Relaxed structures: Fm-3m LiBr(110) on I-42d CuAlSe2(110)

2 cells of LiBr(110) on 1 of CuAlSe2(110), with [1-12] along [1-11]; the film is strained by +2.5% and +1.2% in the plane and −0.8% along its normal. The learned potential PET-MAD placed the film on the substrate, for up to three pairs of terminations. DFT then relaxed up to 6 Å on each side of the interface, with the rest of the substrate held and the rest of the film rigid, and the same atoms of each slab alone.

The interface (12 Al, 20 Br, 12 Cu, 20 Li and 24 Se atoms), relaxed in r2SCAN+rVV10:
88
Lattice="6.7721 0 0 -2.1821 6.4109 0 0 0 56" pbc="T T F"
Se 3.432 2.434 7.391
Se -1.087 5.699 7.786
Al 3.074 0.429 8.431
Cu 5.287 3.404 8.398
Cu 2.54 2.913 9.534
Se 2.338 5.476 9.724
Al 4.545 6.397 9.739
Se 0.108 2.388 9.794
Cu 1.213 6.386 11.647
Se 3.455 2.398 11.728
Al -1.056 3.22 11.704
Se -1.074 5.612 11.719
Cu 0 0 13.683
Se 0.033 2.411 13.675
Al 2.295 3.205 13.683
Se 2.319 5.603 13.691
Se 3.41 2.398 15.646
Al 3.386 0 15.654
Cu -1.091 3.205 15.654
Se -1.058 5.616 15.662
Al 0 0 17.625
Se 0.023 2.398 17.633
Cu 2.295 3.205 17.625
Se 2.328 5.616 17.617
Cu 3.386 0 19.596
Se 3.419 2.411 19.604
Al -1.091 3.205 19.596
Se -1.068 5.603 19.588
Cu 0 0 21.567
Se 0.033 2.411 21.559
Al 2.295 3.205 21.567
Se 2.319 5.603 21.575
Al 3.386 0 23.538
Se 3.41 2.398 23.53
Cu -1.091 3.205 23.538
Se -1.058 5.616 23.547
Al 6.767 0.002 25.505
Se 0.027 2.402 25.516
Cu 2.299 3.203 25.512
Se 2.326 5.61 25.501
Se 3.453 2.355 27.45
Al -1.079 3.21 27.489
Se -1.058 5.609 27.456
Cu 1.253 6.34 27.533
Cu 6.5 0.062 29.159
Al 2.291 3.297 29.282
Se 0.027 2.458 29.472
Se 2.15 5.607 29.605
Br 3.217 2.484 31.389
Li 5.373 0.838 31.557
Li 0.662 4.459 31.586
Br -1.391 5.82 31.587
Li 1.861 0.957 33.395
Br -0.284 2.608 33.37
Li 4.274 4.264 33.37
Br 2.003 5.791 33.444
Br 3.099 2.59 35.245
Li 5.329 1.005 35.323
Li 0.856 4.182 35.323
Br -1.385 5.8 35.333
Li 1.947 0.989 37.208
Br -0.292 2.592 37.208
Li 4.242 4.195 37.208
Br 2.003 5.798 37.208
Li 5.333 0.989 39.117
Br 3.094 2.592 39.117
Li 0.856 4.195 39.117
Br -1.383 5.798 39.117
Li 1.947 0.989 41.027
Br -0.292 2.592 41.027
Li 4.242 4.195 41.027
Br 2.003 5.798 41.027
Li 5.333 0.989 42.936
Br 3.094 2.592 42.936
Li 0.856 4.195 42.936
Br -1.383 5.798 42.936
Li 1.947 1 44.732
Li 4.242 4.205 44.732
Br -0.291 2.589 44.818
Br 2.004 5.795 44.818
Br 3.104 2.598 46.708
Br -1.374 5.803 46.708
Li 5.345 1.006 46.944
Li 0.868 4.212 46.944
Li 1.945 1.004 48.285
Li 4.24 4.21 48.285
Br -0.285 2.607 48.664
Br 2.01 5.812 48.664

The strained slab of Fm-3m LiBr(110) alone (20 Br and 20 Li atoms), relaxed in r2SCAN+rVV10:
40
Lattice="6.7721 0 0 -2.1821 6.4109 0 0 0 30.24" pbc="T T F"
Br 3.134 2.567 6.532
Br -1.392 5.795 6.529
Li 5.29 1.018 6.915
Li 0.698 4.297 6.925
Li 1.952 1.017 8.253
Li 4.211 4.178 8.253
Br -0.284 2.587 8.488
Br 2.005 5.782 8.486
Br 3.097 2.58 10.374
Br -1.383 5.791 10.37
Li 5.33 0.988 10.46
Li 0.855 4.197 10.456
Li 1.947 0.981 12.255
Br -0.291 2.584 12.255
Li 4.242 4.187 12.255
Br 2.004 5.79 12.255
Li 5.333 0.981 14.164
Br 3.095 2.584 14.164
Li 0.856 4.187 14.164
Br -1.382 5.79 14.164
Li 1.947 0.981 16.073
Br -0.291 2.584 16.073
Li 4.242 4.187 16.073
Br 2.004 5.79 16.073
Li 5.333 0.981 17.983
Br 3.095 2.584 17.983
Li 0.856 4.187 17.983
Br -1.382 5.79 17.983
Li 1.948 0.992 19.779
Li 4.243 4.197 19.779
Br -0.29 2.581 19.865
Br 2.005 5.787 19.865
Br 3.104 2.59 21.755
Br -1.373 5.795 21.755
Li 5.346 0.998 21.991
Li 0.869 4.204 21.991
Li 1.946 0.996 23.332
Li 4.241 4.202 23.332
Br -0.284 2.599 23.711
Br 2.011 5.804 23.711
